Relaxed crystal structures

La2MoO6 (I41/acd), no spin, relaxed in r2SCAN+U:
{"group": "I4_1/acd", "origin": 2, "cell": {"a": 5.798, "c": 32.144}, "sites": [["La", "16d", 0, 0.25, 0.5385], ["Mo", "8a", 0, 0.25, 0.375], ["O", "16e", 0.2561, 0, 0.25], ["O", "32g", 0.1685, 0.4168, 0.4102]]}
